Relaxed surfaces of RbHf4Sc2B10O2 (P3m1)

Miller indices refer to the conventional cell with roughly a = 3.2 Å, c = 24.1 Å. A slab's termination, or an adsorbate's site, needn't be the most stable one. Unless it was free, the lattice is the bulk crystal's, which may come from another functional.

A (0001) slab (20 B, 8 Hf, 4 O, 2 Rb and 4 Sc atoms), relaxed in r2SCAN with the first 28 atoms held:
38
Lattice="3.1479 0 0 0 5.4524 0 0 0 39.994" pbc="T T F"
B 1.574 0.909 12.945
B 0 3.635 12.945
B 0 1.817 13.039
B 1.574 4.544 13.039
Sc 0 0 14.77
Sc 1.574 2.726 14.77
B 1.574 0.909 16.529
B 0 1.817 16.53
B 0 3.635 16.529
B 1.574 4.544 16.53
Hf 0 0 18.267
Hf 1.574 2.726 18.267
B 1.574 0.909 20.012
B 0 1.817 20.008
B 0 3.635 20.012
B 1.574 4.544 20.008
Hf 0 0 21.754
Hf 1.574 2.726 21.754
B 1.574 0.909 23.491
B 0 1.817 23.48
B 0 3.635 23.491
B 1.574 4.544 23.48
Hf 0 0 25.22
Hf 1.574 2.726 25.22
B 0 1.817 26.937
B 1.574 4.544 26.937
B 1.574 0.909 27
B 0 3.635 27
Rb 1.574 0.881 8.038
O 0 1.789 10.053
O 1.574 4.566 10.094
Hf 1.574 2.739 11.252
Hf 0 5.442 11.279
Sc 1.574 2.719 28.814
Sc 0 0.01 28.889
O 0 1.851 29.812
O 1.574 4.512 29.882
Rb 0 3.573 31.989

A (0001) slab (10 B, 4 Hf, 2 O, 1 Rb and 2 Sc atoms), relaxed in r2SCAN with the first 12 atoms held:
19
Lattice="3.1479 0 0 -1.574 2.7262 0 0 0 37.9163" pbc="T T F"
Sc 0 0 12.692
B 1.574 0.909 14.451
B 0 1.817 14.452
Hf 0 0 16.19
B 1.574 0.909 17.935
B 0 1.817 17.93
Hf 0 0 19.677
B 1.574 0.909 21.413
B 0 1.817 21.403
Hf 0 0 23.142
B 1.574 0.909 24.922
B 0 1.817 24.859
O 0 1.817 8.116
Hf 0 0 9.126
B 1.574 0.909 10.869
B 0 1.817 10.984
Sc 0 0 26.675
O 0 1.817 27.873
Rb 1.574 0.909 29.781
